Relaxed structures: P-3m1 TiS2(0001) on R-3m B6O(10-11)

7 cells of TiS2(0001) on 3 of B6O(10-11), with [1-540] along [10-1-2]; the film is strained by +3.1% and −3.2% in the plane and +0.3% along its normal. The learned potential PET-MAD placed the film on the substrate, for up to three pairs of terminations. DFT then relaxed up to 6 Å on each side of the interface, with the rest of the substrate held and the rest of the film rigid, and the same atoms of each slab alone.

The interface (144 B, 24 O, 56 S and 28 Ti atoms), relaxed in r2SCAN+rVV10:
252
Lattice="7.4477 4.5773 0 -7.9436 4.5773 0 0 0 51.2" pbc="T T F"
O -7.291 4.977 6.641
O -2.161 4.977 6.641
O 2.97 4.977 6.641
B -1.438 2.268 6.946
B -4.251 6.845 6.946
B 0.879 6.845 6.946
B -5.201 3.11 6.952
B -0.07 3.11 6.952
B 5.06 3.109 6.952
B 0.027 1.421 7.359
B -6.663 3.957 7.358
B -1.533 3.957 7.358
B 3.598 3.957 7.358
B -2.786 5.998 7.359
B 2.344 5.998 7.359
B -4.144 2.707 8.244
B 0.987 2.707 8.244
B -5.084 4.234 8.245
B 0.046 4.234 8.245
B 5.177 4.234 8.245
B -1.827 7.284 8.244
B -1.545 1.151 8.256
B -2.483 2.679 8.256
B 2.647 2.679 8.256
B -4.358 5.728 8.256
B 0.772 5.728 8.256
B -0.166 7.256 8.256
B -0.023 1.477 9.13
B -6.636 3.888 9.13
B -1.506 3.888 9.13
B 3.624 3.888 9.13
B -2.837 6.055 9.13
B 2.294 6.055 9.13
B -5.14 3.147 9.649
B -0.01 3.147 9.649
B 5.121 3.147 9.649
B -1.53 2.213 9.685
B 3.6 2.213 9.685
B 0.787 6.791 9.685
O 0.68 0.417 9.897
O -2.133 4.995 9.897
O 2.997 4.995 9.897
O -4.499 3.542 10.938
O 0.632 3.542 10.938
O 5.762 3.541 10.938
B -2.272 1.757 11.133
B 2.858 1.757 11.133
B 0.045 6.334 11.133
B 1.319 0.811 11.174
B -1.494 5.388 11.174
B 3.636 5.388 11.174
B -3.79 2.481 11.707
B 1.341 2.481 11.707
B -5.124 4.653 11.707
B 0.006 4.653 11.707
B 5.137 4.653 11.707
B -1.472 7.059 11.707
B -1.34 1.285 12.574
B 0.348 1.258 12.593
B -2.272 2.801 12.574
B 2.858 2.801 12.574
B -6.664 4.319 12.593
B -1.533 4.319 12.593
B 3.597 4.319 12.593
B -2.465 5.836 12.593
B 2.665 5.836 12.593
B -4.153 5.862 12.574
B 0.977 5.862 12.574
B 0.045 7.379 12.574
B -3.811 2.468 13.46
B 1.319 2.468 13.46
B -5.146 4.64 13.46
B -0.016 4.64 13.46
B 5.115 4.64 13.46
B -1.494 7.045 13.46
B 1.28 0.787 14.034
B -2.311 1.733 13.993
B 2.819 1.733 13.993
B -1.533 5.364 14.034
B 3.597 5.364 14.034
B 0.006 6.31 13.993
O -4.437 3.579 14.229
O 0.693 3.579 14.229
O 5.824 3.579 14.229
O -1.685 2.117 15.288
O 3.445 2.117 15.288
O 0.632 6.695 15.288
B 0.541 0.333 15.483
B -3.811 3.964 15.524
B 1.319 3.964 15.524
B 6.45 3.964 15.524
B -2.272 4.91 15.483
B 2.858 4.91 15.483
B -0.976 1.057 16.057
B -2.311 3.229 16.057
B 2.819 3.229 16.057
B -3.789 5.634 16.057
B 1.341 5.634 16.057
B 0.006 7.806 16.057
B 0.541 1.377 16.924
B -3.85 2.895 16.943
B 1.28 2.895 16.943
B -6.47 4.438 16.924
B -4.782 4.412 16.943
B -1.34 4.438 16.924
B 0.348 4.412 16.943
B 3.791 4.438 16.924
B 5.478 4.412 16.943
B -2.272 5.955 16.924
B 2.858 5.955 16.924
B -1.533 7.472 16.943
B -0.998 1.044 17.81
B -2.333 3.215 17.81
B 2.798 3.215 17.81
B -3.811 5.621 17.81
B 1.319 5.621 17.81
B -0.016 7.793 17.81
B 0.502 0.309 18.343
B -2.311 4.886 18.343
B 2.819 4.886 18.343
B -3.851 3.94 18.384
B 1.28 3.94 18.384
B 6.41 3.94 18.384
O -1.624 2.155 18.579
O 3.507 2.155 18.579
O 0.693 6.732 18.579
O -6.828 5.259 19.641
O -1.691 5.264 19.641
O 3.463 5.29 19.625
B -4.597 3.508 19.839
B -2.278 8.054 19.805
B -0.989 2.538 19.855
B 4.116 2.545 19.883
B 0.562 3.48 19.852
B 1.32 7.112 19.881
B 0.502 1.795 20.405
B -6.129 4.203 20.417
B -0.96 4.198 20.394
B 4.163 4.219 20.389
B -2.334 6.38 20.39
B 2.831 6.402 20.399
B -1.054 1.459 21.237
B -1.984 2.981 21.235
B 5.703 4.528 21.217
B -1.325 7.58 21.213
B 1.468 2.996 21.328
B 3.172 3.016 21.334
B -3.657 3.057 21.272
B 0.555 4.508 21.319
B -4.616 4.559 21.288
B 1.303 6.034 21.299
B -3.873 6.081 21.337
B 0.347 7.53 21.303
B -1.032 4.201 22.13
B 4.179 4.303 22.13
B -2.291 6.364 22.129
B 2.885 6.354 22.147
B 0.454 1.722 22.153
B -6.182 4.227 22.177
B -2.17 8.066 22.631
B -1.135 2.475 22.658
B 4.216 2.667 22.741
B 0.408 3.362 22.728
B -4.664 3.53 22.694
O -1.648 5.291 22.744
B 1.376 7.055 22.719
O 3.513 5.309 22.828
O 1.159 0.733 22.923
S -2.131 2.096 24.309
S -1.111 8.303 24.292
S -4.636 4.349 24.478
S 1.308 6.212 24.476
S 3.847 2.987 24.611
S 0.735 3.091 24.574
S -1.724 5.225 24.957
Ti 1.096 0.719 25.28
Ti 5.392 4.722 25.834
Ti -0.454 6.63 26.14
Ti 2.704 7.26 26.132
Ti -1.15 3.413 26.185
Ti 2.241 3.851 26.154
Ti -3.499 5.803 26.228
S -0.564 1.308 27.149
S 2.433 1.934 27.318
S 3.582 5.377 27.271
S 1 8.145 27.271
S 0.361 4.709 27.443
S -3.133 3.854 27.508
S -2.224 7.406 27.451
S -2.555 2.106 30.326
S 0.707 2.76 30.326
S 3.97 3.414 30.326
S -4.896 4.722 30.326
S -1.633 5.376 30.326
S 1.629 6.03 30.326
S -0.711 8.645 30.326
Ti 1.187 0.813 31.735
Ti -4.416 2.775 31.735
Ti -1.153 3.429 31.735
Ti 2.109 4.082 31.735
Ti 5.372 4.736 31.735
Ti -3.494 6.044 31.735
Ti -0.231 6.698 31.735
S -0.669 1.485 33.141
S 2.594 2.139 33.141
S -3.009 4.101 33.141
S 0.254 4.755 33.141
S 3.516 5.409 33.141
S -2.087 7.37 33.141
S 1.176 8.024 33.141
S -2.555 2.106 36.067
S 0.707 2.76 36.067
S 3.97 3.414 36.067
S -4.896 4.722 36.067
S -1.633 5.376 36.067
S 1.629 6.03 36.067
S -0.711 8.645 36.067
Ti 1.187 0.813 37.475
Ti -4.416 2.775 37.475
Ti -1.153 3.429 37.475
Ti 2.109 4.082 37.475
Ti 5.372 4.736 37.475
Ti -3.494 6.044 37.475
Ti -0.231 6.698 37.475
S -0.669 1.485 38.882
S 2.594 2.139 38.882
S -3.009 4.101 38.882
S 0.254 4.755 38.882
S 3.516 5.409 38.882
S -2.087 7.37 38.882
S 1.176 8.024 38.882
S -2.509 2.185 41.793
S 0.754 2.839 41.793
S 4.016 3.493 41.793
S -4.85 4.801 41.793
S -1.587 5.454 41.793
S 1.676 6.108 41.793
S -0.665 8.724 41.793
Ti 1.243 0.891 43.198
Ti -4.36 2.853 43.198
Ti -1.097 3.507 43.198
Ti 2.165 4.161 43.198
Ti 5.428 4.815 43.198
Ti -3.438 6.122 43.198
Ti -0.175 6.776 43.198
S -0.617 1.569 44.609
S 2.645 2.223 44.609
S -2.958 4.185 44.609
S 0.305 4.838 44.609
S 3.568 5.492 44.609
S -2.035 7.454 44.609
S 1.227 8.108 44.609

The strained slab of P-3m1 TiS2(0001) alone (56 S and 28 Ti atoms), relaxed in r2SCAN+rVV10:
84
Lattice="7.4477 4.5773 0 -7.9436 4.5773 0 0 0 33.6" pbc="T T F"
S -2.608 2.02 6.794
S 0.653 2.672 6.794
S 3.919 3.329 6.795
S -4.949 4.636 6.794
S -1.687 5.29 6.793
S 1.576 5.944 6.792
S -0.764 8.559 6.795
Ti 1.144 0.729 8.206
Ti -4.458 2.695 8.201
Ti -1.195 3.35 8.204
Ti 2.07 3.998 8.199
Ti 5.33 4.659 8.209
Ti -3.537 5.963 8.208
Ti -0.273 6.615 8.204
S -0.716 1.405 9.611
S 2.545 2.059 9.61
S -3.058 4.019 9.61
S 0.205 4.674 9.607
S 3.467 5.327 9.608
S -2.135 7.288 9.61
S 1.129 7.942 9.609
S -2.553 2.101 12.525
S 0.71 2.755 12.525
S 3.973 3.409 12.525
S -4.893 4.716 12.525
S -1.631 5.37 12.525
S 1.632 6.024 12.525
S -0.708 8.64 12.525
Ti 1.19 0.808 13.933
Ti -4.413 2.769 13.933
Ti -1.15 3.423 13.933
Ti 2.112 4.077 13.933
Ti 5.375 4.731 13.933
Ti -3.491 6.039 13.933
Ti -0.228 6.693 13.933
S -0.666 1.48 15.34
S 2.597 2.134 15.34
S -3.006 4.096 15.34
S 0.256 4.75 15.34
S 3.519 5.403 15.34
S -2.084 7.365 15.34
S 1.179 8.019 15.34
S -2.553 2.101 18.265
S 0.71 2.755 18.265
S 3.973 3.409 18.265
S -4.893 4.716 18.265
S -1.631 5.37 18.265
S 1.632 6.024 18.265
S -0.708 8.64 18.265
Ti 1.19 0.808 19.674
Ti -4.413 2.769 19.674
Ti -1.15 3.423 19.674
Ti 2.112 4.077 19.674
Ti 5.375 4.731 19.674
Ti -3.491 6.039 19.674
Ti -0.228 6.693 19.674
S -0.666 1.48 21.081
S 2.597 2.134 21.081
S -3.006 4.096 21.081
S 0.256 4.75 21.081
S 3.519 5.403 21.081
S -2.084 7.365 21.081
S 1.179 8.019 21.081
S -2.506 2.179 23.992
S 0.756 2.833 23.992
S 4.019 3.487 23.992
S -4.847 4.795 23.992
S -1.584 5.449 23.992
S 1.679 6.103 23.992
S -0.662 8.719 23.992
Ti 1.246 0.886 25.397
Ti -4.357 2.848 25.397
Ti -1.095 3.502 25.397
Ti 2.168 4.155 25.397
Ti 5.431 4.809 25.397
Ti -3.435 6.117 25.397
Ti -0.173 6.771 25.397
S -0.615 1.564 26.808
S 2.648 2.218 26.808
S -2.955 4.179 26.808
S 0.308 4.833 26.808
S 3.57 5.487 26.808
S -2.033 7.449 26.808
S 1.23 8.103 26.808
